Relaxed structures from a DFT study of SiMe4 adsorbed on hydroxylated monoclinic ZrO2(-111), with 4.5 bridging OH per nm²

They can include metastable forms and reference structures, such as a clean host or a free molecule. Learned potentials proposed many of the starting structures, and made any amorphous part.

A slab (C4H24O78SiZr36), relaxed in r2SCAN+rVV10 with the first 45 atoms held:
143
Lattice="11.9703 0 0 -4.9808 11.1149 0 0 0 31" pbc="T T F"
H 0.136 2.003 5.001
H 6.455 5.707 5.001
H 0.808 9.414 5
H 7.439 2.711 5.131
H 1.79 6.416 5.131
H -3.862 10.115 5.135
O -0.314 2.757 5.399
O 6.005 6.461 5.4
O 0.357 10.167 5.4
O 7.946 3.331 5.665
O 2.297 7.037 5.664
O -3.355 10.739 5.665
O 10.665 0.424 6.316
O 5.014 4.129 6.315
O -0.636 7.834 6.316
O 4.149 0.677 6.63
O 8.146 0.699 6.563
Zr 9.684 2.355 6.648
O -1.501 4.382 6.631
O 2.496 4.404 6.561
Zr 4.033 6.059 6.648
O -3.155 8.109 6.562
O 4.819 8.087 6.63
Zr -1.617 9.764 6.647
Zr 3.741 2.632 7.046
Zr -1.91 6.337 7.046
Zr 4.411 10.042 7.046
Zr 6.226 0.108 7.101
Zr 0.575 3.813 7.1
Zr 6.894 7.518 7.101
O 1.75 2.014 7.175
O 8.07 5.719 7.178
O 2.42 9.424 7.178
Zr 0.501 0.4 7.405
Zr 6.821 4.106 7.405
Zr 1.17 7.811 7.405
O 5.89 2.14 7.743
O 0.24 5.845 7.743
O 6.559 9.55 7.743
O -0.659 2.231 8.026
O 5.661 5.936 8.027
O 0.011 9.641 8.027
O 8.57 3.07 8.241
O 2.919 6.775 8.241
O -2.731 10.48 8.24
O 3.798 3.014 8.987
O -1.854 6.718 8.991
O 4.467 10.422 8.988
O 6.686 0.195 9.317
O 1.033 3.902 9.317
O 7.357 7.606 9.32
O 0.241 0.313 9.545
O 6.562 4.021 9.546
O 0.91 7.726 9.546
Zr 5.562 2.03 9.843
Zr -0.092 5.738 9.849
Zr 6.232 9.439 9.845
O 4.246 0.464 10.008
O -1.405 4.169 10.013
O 4.916 7.874 10.01
Zr -0.284 2.34 10.168
Zr 6.038 6.046 10.172
Zr 0.386 9.75 10.169
Zr 8.618 3.558 10.263
Zr 2.97 7.262 10.261
Zr -2.681 10.967 10.26
O 9.741 1.726 10.419
O 4.093 5.431 10.421
O -1.559 9.136 10.421
Zr 8.425 0.16 10.584
Zr 2.774 3.865 10.582
Zr -2.873 7.567 10.592
O 1.776 1.876 10.88
O 8.096 5.581 10.889
O 2.446 9.286 10.884
O 7.302 1.994 11.111
O 1.653 5.701 11.108
O -3.998 9.403 11.115
O 4.538 2.878 11.438
O 5.208 10.291 11.44
O -1.11 6.587 11.452
O -0.228 2.828 12.194
O 6.094 6.544 12.197
O 0.447 10.252 12.194
O 8.996 3.66 12.396
O 3.347 7.369 12.394
O -2.307 11.076 12.393
O 8.096 0.049 12.689
O 2.444 3.753 12.684
O -3.205 7.458 12.699
Zr 1.526 1.782 13.02
Zr 7.845 5.488 13.03
Zr 2.197 9.19 13.021
O 6.588 3.881 13.246
O 0.938 7.589 13.249
O 0.269 0.179 13.256
Zr 7.764 2.085 13.326
Zr 2.114 5.79 13.32
Zr -3.538 9.496 13.323
Zr 4.6 3.264 13.375
Zr -1.049 6.966 13.4
Zr 5.269 10.67 13.378
O 9.838 1.515 13.799
Zr -1.35 3.538 13.781
O 0.194 5.182 13.84
O 4.185 5.221 13.79
Zr 4.97 7.247 13.789
O -1.463 8.937 13.788
Zr -0.68 10.961 13.777
O 5.842 1.494 13.867
O 6.51 8.906 13.863
O 3.324 1.767 14.115
O -2.326 5.462 14.125
O 3.991 9.174 14.119
O 0.394 2.563 14.765
O 6.697 6.26 14.757
O 1.054 9.975 14.765
O 8.64 3.136 15.033
O 2.995 6.841 15.028
O -2.651 10.557 15.033
H 0.907 3.195 15.279
H 7.205 6.845 15.332
H 1.563 10.596 15.297
H 1.873 0.195 15.426
H 8.18 3.886 15.426
H 2.53 7.588 15.422
H -0.121 8.016 15.79
H -0.512 6.292 16.128
H -3.283 8.258 16.154
C -0.24 7.256 16.571
H 8.647 6.554 16.698
H 0.746 7.12 17.026
C -3.213 7.593 17.021
H -1.374 10.222 17.343
H 7.937 7.837 17.701
Si -1.527 7.813 17.815
C -1.246 9.611 18.24
H -0.239 9.777 18.63
H -1.957 9.966 18.99
H -1.572 5.69 19.108
C -1.423 6.745 19.348
H -0.446 6.839 19.83
H -2.181 7.028 20.082

A slab (C4H24O78SiZr36), relaxed in r2SCAN+rVV10 with the first 45 atoms held:
143
Lattice="11.9703 0 0 -4.9808 11.1149 0 0 0 31" pbc="T T F"
H 0.136 2.003 5.001
H 6.455 5.707 5.001
H 0.808 9.414 5
H 7.439 2.711 5.131
H 1.79 6.416 5.131
H -3.862 10.115 5.135
O -0.314 2.757 5.399
O 6.005 6.461 5.4
O 0.357 10.167 5.4
O 7.946 3.331 5.665
O 2.297 7.037 5.664
O -3.355 10.739 5.665
O 10.665 0.424 6.316
O 5.014 4.129 6.315
O -0.636 7.834 6.316
O 4.149 0.677 6.63
O 8.146 0.699 6.563
Zr 9.684 2.355 6.648
O -1.501 4.382 6.631
O 2.496 4.404 6.561
Zr 4.033 6.059 6.648
O -3.155 8.109 6.562
O 4.819 8.087 6.63
Zr -1.617 9.764 6.647
Zr 3.741 2.632 7.046
Zr -1.91 6.337 7.046
Zr 4.411 10.042 7.046
Zr 6.226 0.108 7.101
Zr 0.575 3.813 7.1
Zr 6.894 7.518 7.101
O 1.75 2.014 7.175
O 8.07 5.719 7.178
O 2.42 9.424 7.178
Zr 0.501 0.4 7.405
Zr 6.821 4.106 7.405
Zr 1.17 7.811 7.405
O 5.89 2.14 7.743
O 0.24 5.845 7.743
O 6.559 9.55 7.743
O -0.659 2.231 8.026
O 5.661 5.936 8.027
O 0.011 9.641 8.027
O 8.57 3.07 8.241
O 2.919 6.775 8.241
O -2.731 10.48 8.24
O 3.797 3.013 8.988
O -1.853 6.719 8.986
O 4.467 10.423 8.991
O 6.688 0.196 9.32
O 1.035 3.9 9.316
O 7.353 7.607 9.318
O 0.241 0.316 9.545
O 6.561 4.019 9.546
O 0.911 7.726 9.546
Zr 5.563 2.03 9.844
Zr -0.088 5.735 9.843
Zr 6.228 9.443 9.849
O 4.247 0.464 10.009
O -1.405 4.169 10.008
O 4.915 7.874 10.013
Zr -0.284 2.34 10.169
Zr 6.036 6.045 10.168
Zr 0.388 9.751 10.172
Zr 8.62 3.557 10.26
Zr 2.968 7.263 10.263
Zr -2.681 10.967 10.261
O 9.742 1.727 10.421
O 4.091 5.431 10.419
O -1.558 9.136 10.42
Zr 8.428 0.157 10.592
Zr 2.774 3.865 10.584
Zr -2.877 7.57 10.582
O 1.776 1.876 10.883
O 8.096 5.581 10.88
O 2.446 9.286 10.889
O 7.303 1.994 11.115
O 1.651 5.699 11.11
O -3.997 9.406 11.108
O 4.539 2.881 11.44
O -1.113 6.583 11.438
O 5.21 10.292 11.453
O -0.223 2.842 12.194
O 6.092 6.534 12.194
O 0.444 10.249 12.197
O 8.995 3.667 12.393
O 3.346 7.365 12.396
O -2.304 11.074 12.393
O 8.096 0.048 12.699
O 2.445 3.754 12.689
O -3.206 7.458 12.684
Zr 1.528 1.78 13.021
Zr 7.846 5.487 13.02
Zr 2.195 9.193 13.03
O 0.269 0.179 13.249
O 0.938 7.586 13.246
Zr 7.762 2.087 13.323
O 6.588 3.884 13.254
Zr 2.114 5.79 13.326
Zr -3.536 9.495 13.32
Zr 4.599 3.261 13.378
Zr -1.05 6.969 13.374
Zr 5.271 10.672 13.4
O 9.837 1.528 13.789
Zr -1.35 3.551 13.776
O 4.188 5.22 13.799
Zr 4.97 7.243 13.781
O -1.466 8.926 13.79
O 6.513 8.888 13.841
Zr -0.68 10.953 13.789
O 5.84 1.497 13.863
O 0.192 5.199 13.867
O 3.321 1.765 14.119
O -2.326 5.473 14.114
O 3.994 9.167 14.125
O 0.385 2.565 14.765
O 6.714 6.267 14.765
O 1.047 9.966 14.757
O 8.648 3.149 15.031
O 2.99 6.841 15.033
O -2.654 10.547 15.027
H 0.893 3.186 15.297
H 7.227 6.899 15.28
H 1.556 10.552 15.331
H 1.862 0.179 15.422
H 8.191 3.901 15.425
H 2.53 7.591 15.426
H 11.189 0.603 15.787
H 8.027 0.846 16.136
H 5.803 9.998 16.129
C 6.081 10.961 16.57
H 2.99 10.267 16.708
C 8.089 0.195 17.014
H 7.064 10.819 17.028
H 9.935 2.822 17.314
H 7.269 0.457 17.686
Si 9.775 0.418 17.807
C 10.059 2.219 18.217
H -0.906 2.386 18.61
H 9.346 2.581 18.961
H 4.757 9.421 19.118
C 4.894 10.479 19.351
H 5.865 10.587 19.841
H 4.126 10.76 20.075

A slab (C4H24O78SiZr36), relaxed in r2SCAN+rVV10 with the first 45 atoms held:
143
Lattice="11.9703 0 0 -4.9808 11.1149 0 0 0 31" pbc="T T F"
H 0.136 2.003 5.001
H 6.455 5.707 5.001
H 0.808 9.414 5
H 7.439 2.711 5.131
H 1.79 6.416 5.131
H -3.862 10.115 5.135
O -0.314 2.757 5.399
O 6.005 6.461 5.4
O 0.357 10.167 5.4
O 7.946 3.331 5.665
O 2.297 7.037 5.664
O -3.355 10.739 5.665
O 10.665 0.424 6.316
O 5.014 4.129 6.315
O -0.636 7.834 6.316
O 4.149 0.677 6.63
O 8.146 0.699 6.563
Zr 9.684 2.355 6.648
O -1.501 4.382 6.631
O 2.496 4.404 6.561
Zr 4.033 6.059 6.648
O -3.155 8.109 6.562
O 4.819 8.087 6.63
Zr -1.617 9.764 6.647
Zr 3.741 2.632 7.046
Zr -1.91 6.337 7.046
Zr 4.411 10.042 7.046
Zr 6.226 0.108 7.101
Zr 0.575 3.813 7.1
Zr 6.894 7.518 7.101
O 1.75 2.014 7.175
O 8.07 5.719 7.178
O 2.42 9.424 7.178
Zr 0.501 0.4 7.405
Zr 6.821 4.106 7.405
Zr 1.17 7.811 7.405
O 5.89 2.14 7.743
O 0.24 5.845 7.743
O 6.559 9.55 7.743
O -0.659 2.231 8.026
O 5.661 5.936 8.027
O 0.011 9.641 8.027
O 8.57 3.07 8.241
O 2.919 6.775 8.241
O -2.731 10.48 8.24
O 3.798 3.014 8.987
O -1.853 6.718 8.991
O 4.467 10.422 8.988
O 6.686 0.195 9.317
O 1.033 3.902 9.317
O 7.357 7.606 9.32
O 0.241 0.313 9.545
O 6.562 4.021 9.546
O 0.91 7.726 9.546
Zr 5.562 2.03 9.843
Zr -0.091 5.738 9.848
Zr 6.232 9.44 9.845
O 4.246 0.464 10.008
O -1.405 4.169 10.013
O 4.916 7.874 10.009
Zr -0.284 2.34 10.168
Zr 6.038 6.046 10.172
Zr 0.386 9.75 10.169
Zr 8.618 3.558 10.263
Zr 2.969 7.262 10.261
Zr -2.681 10.967 10.26
O 9.741 1.726 10.419
O 4.093 5.431 10.421
O -1.559 9.136 10.421
Zr 8.425 0.16 10.584
Zr 2.774 3.865 10.582
Zr -2.873 7.567 10.592
O 1.776 1.875 10.88
O 8.096 5.581 10.889
O 2.446 9.286 10.884
O 7.302 1.994 11.11
O 1.653 5.701 11.108
O -3.998 9.403 11.115
O 4.537 2.878 11.438
O 5.209 10.291 11.44
O -1.11 6.587 11.452
O -0.228 2.829 12.194
O 6.094 6.545 12.197
O 0.447 10.252 12.194
O 8.997 3.66 12.396
O 3.347 7.369 12.394
O -2.307 11.076 12.393
O 8.096 0.049 12.689
O 2.444 3.753 12.684
O -3.204 7.458 12.699
Zr 1.526 1.782 13.02
Zr 7.845 5.488 13.03
Zr 2.198 9.19 13.021
O 6.588 3.881 13.244
O 0.939 7.589 13.25
O 0.269 0.179 13.257
Zr 7.765 2.085 13.326
Zr 2.115 5.79 13.32
Zr -3.538 9.496 13.324
Zr 4.6 3.264 13.374
Zr -1.048 6.966 13.399
Zr 5.269 10.67 13.378
O 9.838 1.515 13.799
Zr -1.35 3.538 13.782
O 0.194 5.183 13.842
O 4.185 5.221 13.789
Zr 4.971 7.248 13.789
O -1.462 8.936 13.789
Zr -0.68 10.961 13.777
O 5.842 1.494 13.867
O 6.51 8.906 13.862
O 3.324 1.767 14.115
O -2.325 5.462 14.124
O 3.991 9.175 14.119
O 0.394 2.563 14.765
O 6.697 6.259 14.756
O 1.056 9.977 14.764
O 8.639 3.136 15.033
O 2.997 6.841 15.027
O -2.65 10.557 15.034
H 0.907 3.196 15.278
H 7.206 6.84 15.334
H 1.565 10.598 15.295
H 1.874 0.195 15.427
H 8.178 3.886 15.427
H 2.53 7.586 15.423
H -0.099 8.035 15.809
H -0.434 6.3 16.148
H -3.265 8.246 16.141
H 8.701 6.524 16.624
C -0.205 7.275 16.593
C -3.193 7.553 16.986
H 0.777 7.175 17.065
H -1.401 10.208 17.384
H 7.94 7.752 17.659
Si -1.528 7.789 17.816
C -1.291 9.585 18.276
H -0.3 9.763 18.701
H -2.032 9.916 19.008
H -1.566 5.645 19.072
C -1.436 6.698 19.334
H -0.471 6.797 19.836
H -2.213 6.956 20.057

A slab (C4H24O78SiZr36), relaxed in r2SCAN+rVV10 with the first 45 atoms held:
143
Lattice="11.9703 0 0 -4.9808 11.1149 0 0 0 31" pbc="T T F"
H 0.136 2.003 5.001
H 6.455 5.707 5.001
H 0.808 9.414 5
H 7.439 2.711 5.131
H 1.79 6.416 5.131
H -3.862 10.115 5.135
O -0.314 2.757 5.399
O 6.005 6.461 5.4
O 0.357 10.167 5.4
O 7.946 3.331 5.665
O 2.297 7.037 5.664
O -3.355 10.739 5.665
O 10.665 0.424 6.316
O 5.014 4.129 6.315
O -0.636 7.834 6.316
O 4.149 0.677 6.63
O 8.146 0.699 6.563
Zr 9.684 2.355 6.648
O -1.501 4.382 6.631
O 2.496 4.404 6.561
Zr 4.033 6.059 6.648
O -3.155 8.109 6.562
O 4.819 8.087 6.63
Zr -1.617 9.764 6.647
Zr 3.741 2.632 7.046
Zr -1.91 6.337 7.046
Zr 4.411 10.042 7.046
Zr 6.226 0.108 7.101
Zr 0.575 3.813 7.1
Zr 6.894 7.518 7.101
O 1.75 2.014 7.175
O 8.07 5.719 7.178
O 2.42 9.424 7.178
Zr 0.501 0.4 7.405
Zr 6.821 4.106 7.405
Zr 1.17 7.811 7.405
O 5.89 2.14 7.743
O 0.24 5.845 7.743
O 6.559 9.55 7.743
O -0.659 2.231 8.026
O 5.661 5.936 8.027
O 0.011 9.641 8.027
O 8.57 3.07 8.241
O 2.919 6.775 8.241
O -2.731 10.48 8.24
O 3.796 3.014 8.991
O -1.852 6.717 8.988
O 4.468 10.424 8.988
O 6.683 0.198 9.318
O 1.038 3.901 9.321
O 7.356 7.606 9.316
O 0.242 0.315 9.546
O 6.561 4.02 9.546
O 0.911 7.724 9.546
Zr -0.086 5.734 9.844
Zr 6.231 9.44 9.845
Zr 5.557 2.034 9.85
O 4.245 0.464 10.014
O -1.403 4.168 10.01
O 4.915 7.875 10.007
Zr -0.282 2.341 10.169
Zr 6.036 6.045 10.169
Zr 0.387 9.751 10.168
Zr 8.62 3.556 10.26
Zr 2.969 7.264 10.261
Zr -2.682 10.965 10.262
O 9.743 1.726 10.419
O 4.092 5.433 10.42
O -1.559 9.134 10.417
Zr 8.424 0.159 10.582
Zr 2.78 3.862 10.595
Zr -2.876 7.569 10.584
O 1.776 1.874 10.887
O 8.099 5.579 10.881
O 2.444 9.289 10.88
O 7.303 1.995 11.11
O 1.655 5.699 11.116
O -4 9.403 11.112
O -1.109 6.585 11.441
O 5.209 10.29 11.442
O 4.538 2.881 11.453
O -0.231 2.832 12.197
O 6.104 6.554 12.189
O 0.442 10.24 12.195
O 8.998 3.661 12.394
O 3.342 7.382 12.392
O -2.31 11.063 12.394
O 8.097 0.049 12.685
O 2.438 3.749 12.703
O -3.204 7.457 12.689
Zr 1.524 1.776 13.023
Zr 7.848 5.486 13.016
Zr 2.195 9.195 13.024
O 6.587 3.886 13.242
O 0.266 0.176 13.263
Zr 7.76 2.084 13.317
Zr 2.116 5.794 13.321
O 0.94 7.587 13.26
Zr -3.534 9.492 13.328
Zr 4.597 3.265 13.406
Zr -1.048 6.963 13.379
Zr 5.268 10.672 13.381
O 4.189 5.243 13.739
O 5.844 1.486 13.847
O 9.831 1.515 13.809
Zr -1.351 3.539 13.787
Zr 4.971 7.253 13.776
O -1.462 8.921 13.796
Zr -0.678 10.946 13.783
O 0.192 5.196 13.87
O 6.512 8.902 13.869
O 3.319 1.746 14.111
O -2.328 5.466 14.117
O 3.992 9.177 14.121
O 0.392 2.565 14.767
O 6.708 6.259 14.763
O 1.061 9.97 14.761
O 8.635 3.149 15.031
O 3.016 6.831 15.035
O -2.652 10.541 15.036
H 0.9 3.212 15.268
H 7.218 6.884 15.29
H 1.562 10.572 15.322
H 1.871 0.18 15.425
H 8.197 3.925 15.4
H 2.565 7.582 15.439
H 5.792 3.856 15.65
H 4.322 2.869 16.027
C 5.045 3.6 16.411
H 7.328 1.303 16.587
H 4.51 4.523 16.647
H 5.813 0.508 17.096
C 6.616 1.182 17.409
H 8.091 4.038 17.693
Si 5.917 2.852 17.896
H 7.14 0.706 18.241
C 7.3 3.985 18.445
H 6.935 4.999 18.624
H 3.848 1.99 18.97
C 4.676 2.634 19.28
H 7.757 3.629 19.372
H 4.253 3.593 19.587
H 5.137 2.178 20.159
